Relaxed structures: I-42d ZnCN2(110) on Fd-3m Ge(110)

2 cells of ZnCN2(110) on 3 of Ge(110), with [001] along [001]; the film is strained by +3.8% and −2.4% in the plane and −2.0% along its normal. The learned potential PET-MAD placed the film on the substrate, for up to three pairs of terminations. DFT then relaxed up to 6 Å on each side of the interface, with the rest of the substrate held and the rest of the film rigid, and the same atoms of each slab alone.

The interface (24 C, 66 Ge, 6 H, 48 N and 24 Zn atoms), relaxed in r2SCAN+rVV10:
168
Lattice="0 5.658 0 -12.0024 0 0 0 0 53.76" pbc="T T F"
H -11.991 1.942 7.177
H -7.991 1.942 7.177
H -3.99 1.942 7.177
H -10.001 5.136 7.173
H -6 5.136 7.173
H -1.999 5.136 7.173
Ge -11.999 2.852 8.419
Ge -7.998 2.852 8.419
Ge -3.997 2.852 8.419
Ge -9.998 4.229 8.419
Ge -5.997 4.229 8.419
Ge -1.997 4.229 8.419
Ge -9.998 0.001 10.39
Ge -5.998 0.001 10.39
Ge -1.997 0.001 10.39
Ge -11.998 1.418 10.39
Ge -7.998 1.418 10.39
Ge -3.997 1.418 10.39
Ge -12.001 2.829 12.393
Ge -8 2.829 12.393
Ge -3.999 2.829 12.393
Ge -9.999 4.246 12.392
Ge -5.999 4.246 12.392
Ge -1.998 4.246 12.392
Ge -10.002 0 14.393
Ge -6.001 0 14.393
Ge -2 0 14.393
Ge -8.002 1.415 14.393
Ge -4.001 1.415 14.393
Ge 0 1.415 14.393
Ge -8.002 2.829 16.393
Ge -4.001 2.829 16.393
Ge 0 2.829 16.393
Ge -10.002 4.244 16.393
Ge -6.001 4.244 16.393
Ge -2 4.244 16.393
Ge -10.002 0 18.394
Ge -6.001 0 18.394
Ge -2 0 18.394
Ge -8.002 1.415 18.394
Ge -4.001 1.415 18.394
Ge 0 1.415 18.394
Ge -8.002 2.829 20.394
Ge -4.001 2.829 20.394
Ge 0 2.829 20.394
Ge -10.002 4.244 20.394
Ge -6.001 4.244 20.394
Ge -2 4.244 20.394
Ge -10.002 0 22.395
Ge -6.001 0 22.395
Ge -2 0 22.395
Ge -8.002 1.415 22.395
Ge -4.001 1.415 22.395
Ge 0 1.415 22.395
Ge -11.995 2.825 24.419
Ge -8.006 2.817 24.403
Ge -4.013 2.859 24.369
Ge -1.989 4.238 24.395
Ge -9.994 4.253 24.383
Ge -6.028 4.258 24.427
Ge -4.004 1.351 26.342
Ge -6.063 0.039 26.443
Ge -11.959 1.382 26.422
Ge -9.984 5.619 26.395
Ge -1.974 5.643 26.391
Ge -8.061 1.498 26.461
Ge -3.942 3.067 28.003
Ge -11.875 2.979 28.283
Ge -6.115 4.114 28.385
Ge -8.246 2.836 28.516
Ge -1.956 4.35 28.487
Ge -10.013 4.57 28.573
N -5.736 4.872 30.193
N -11.717 2.204 30.282
C -5.888 0.391 30.578
Zn -8.206 1.98 30.774
C -11.908 3.278 30.885
Zn -2.171 4.809 30.858
N -6.107 1.517 30.962
Zn -11.161 0.496 31.3
N -3.232 3.091 31.264
N -0.175 4.377 31.331
N -9.133 0.337 31.405
Zn -5.24 3.287 31.383
C -2.892 1.939 31.521
C -8.792 4.832 31.613
N -2.616 0.789 31.845
N -8.522 3.666 31.882
N -11.508 0.831 33.32
N -5.5 3.62 33.336
C -11.201 1.953 33.707
C -5.21 4.759 33.693
Zn -2.845 0.516 33.865
Zn -8.842 3.342 33.87
N -4.861 0.235 33.997
N -10.84 3.08 34.033
N -7.845 1.658 34.167
N -1.859 4.488 34.162
Zn -5.856 1.929 34.337
Zn -11.848 4.782 34.3
C -8.179 0.518 34.468
C -2.19 3.347 34.459
N -2.453 2.204 34.821
N -8.44 5.036 34.831
N -5.63 2.2 36.311
N -11.631 5.029 36.311
C -11.837 0.516 36.689
C -5.835 3.345 36.689
Zn -2.141 1.956 36.819
Zn -8.142 4.785 36.819
N -0.116 1.659 37.021
N -6.117 4.488 37.021
N -3.118 0.246 37.118
N -9.119 3.075 37.118
Zn -5.142 0.541 37.319
Zn -11.143 3.37 37.319
C -8.838 1.931 37.452
C -2.837 4.76 37.452
N -8.629 0.785 37.829
N -2.628 3.614 37.829
N -5.447 0.828 39.326
N -11.448 3.657 39.326
C -5.091 1.939 39.713
C -11.092 4.768 39.713
Zn -8.72 0.525 39.843
Zn -2.719 3.354 39.843
N -10.702 0.223 40.055
N -1.701 1.637 40.111
N -4.701 3.052 40.055
N -7.702 4.466 40.111
Zn -11.72 1.941 40.323
Zn -5.719 4.77 40.323
C -2.091 0.523 40.451
C -8.092 3.353 40.451
N -8.446 2.242 40.838
N -2.444 5.071 40.838
N -11.523 2.237 42.328
N -5.522 5.066 42.328
C -5.803 0.529 42.714
C -11.805 3.358 42.714
Zn -8.16 1.937 42.816
Zn -2.159 4.766 42.816
N -9.128 0.234 43.101
N -6.145 1.658 43.061
N -3.127 3.063 43.101
N -0.144 4.487 43.061
Zn -11.102 0.535 43.244
Zn -5.101 3.364 43.244
C -2.807 1.919 43.414
C -8.808 4.748 43.414
N -2.556 0.782 43.772
N -8.558 3.611 43.772
N -11.406 0.779 45.243
N -5.405 3.608 45.243
C -11.191 1.916 45.624
C -5.19 4.745 45.624
Zn -2.856 0.529 45.837
Zn -5.968 1.841 45.801
Zn -8.857 3.358 45.837
Zn -11.969 4.67 45.801
N -4.882 0.236 45.918
N -10.884 3.065 45.918
N -7.84 1.733 46.192
N -1.839 4.562 46.192
C -8.224 0.551 46.383
C -2.223 3.38 46.383
N -2.548 2.254 46.588
N -8.549 5.083 46.588

The strained slab of I-42d ZnCN2(110) alone (24 C, 48 N and 24 Zn atoms), relaxed in r2SCAN+rVV10:
96
Lattice="0 5.658 0 -12.0024 0 0 0 0 30.24" pbc="T T F"
N -11.415 2.261 7.086
N -5.413 5.09 7.086
C -5.731 0.555 7.317
C -11.733 3.384 7.317
N -6.119 1.737 7.522
N -0.117 4.566 7.522
N -9.085 0.254 7.766
Zn -11.11 0.537 7.837
N -3.084 3.083 7.766
Zn -5.109 3.366 7.837
Zn -7.996 1.851 7.887
Zn -1.995 4.68 7.887
C -2.768 1.933 8.057
C -8.77 4.763 8.057
N -2.545 0.793 8.431
N -8.546 3.622 8.431
N -11.393 0.781 9.924
N -5.392 3.61 9.924
C -11.149 1.918 10.291
C -5.148 4.747 10.291
Zn -2.86 0.548 10.43
Zn -8.861 3.377 10.429
N -4.829 0.238 10.599
N -7.831 1.656 10.594
N -10.83 3.067 10.599
N -1.83 4.485 10.594
Zn -5.816 1.93 10.841
Zn -11.817 4.759 10.841
C -8.159 0.53 10.964
C -2.158 3.359 10.964
N -2.417 2.235 11.37
N -8.418 5.064 11.37
N -5.635 2.204 12.851
N -11.636 5.033 12.851
C -11.841 0.52 13.229
C -5.84 3.349 13.229
Zn -2.145 1.96 13.358
Zn -8.147 4.789 13.358
N -0.12 1.663 13.56
N -6.122 4.492 13.56
N -3.122 0.25 13.658
N -9.124 3.079 13.658
Zn -5.147 0.545 13.859
Zn -11.148 3.374 13.859
C -8.842 1.935 13.992
C -2.841 4.764 13.992
N -8.633 0.789 14.369
N -2.632 3.618 14.369
N -5.452 0.832 15.865
N -11.453 3.661 15.865
C -5.096 1.943 16.253
C -11.097 4.772 16.253
Zn -8.725 0.529 16.382
Zn -2.723 3.358 16.382
N -10.707 0.228 16.595
N -4.706 3.057 16.595
N -1.706 1.641 16.651
N -7.707 4.47 16.651
Zn -11.724 1.945 16.862
Zn -5.723 4.774 16.862
C -2.095 0.528 16.99
C -8.096 3.357 16.99
N -8.45 2.246 17.378
N -2.449 5.075 17.378
N -11.527 2.241 18.867
N -5.526 5.07 18.867
C -5.808 0.533 19.253
C -11.809 3.362 19.253
Zn -8.164 1.941 19.355
Zn -2.163 4.77 19.355
N -9.133 0.238 19.64
N -6.15 1.662 19.601
N -3.131 3.067 19.64
N -0.148 4.491 19.601
Zn -11.107 0.539 19.783
Zn -5.106 3.368 19.783
C -2.811 1.923 19.954
C -8.812 4.752 19.954
N -2.561 0.786 20.312
N -8.562 3.615 20.312
N -11.411 0.783 21.783
N -5.409 3.612 21.783
C -11.195 1.921 22.163
C -5.194 4.75 22.163
Zn -5.972 1.845 22.341
Zn -11.973 4.674 22.341
Zn -2.86 0.533 22.377
Zn -8.861 3.362 22.377
N -4.887 0.24 22.457
N -10.888 3.069 22.457
N -7.845 1.737 22.732
N -1.843 4.566 22.732
C -8.228 0.555 22.922
C -2.227 3.384 22.922
N -2.552 2.258 23.128
N -8.553 5.087 23.128
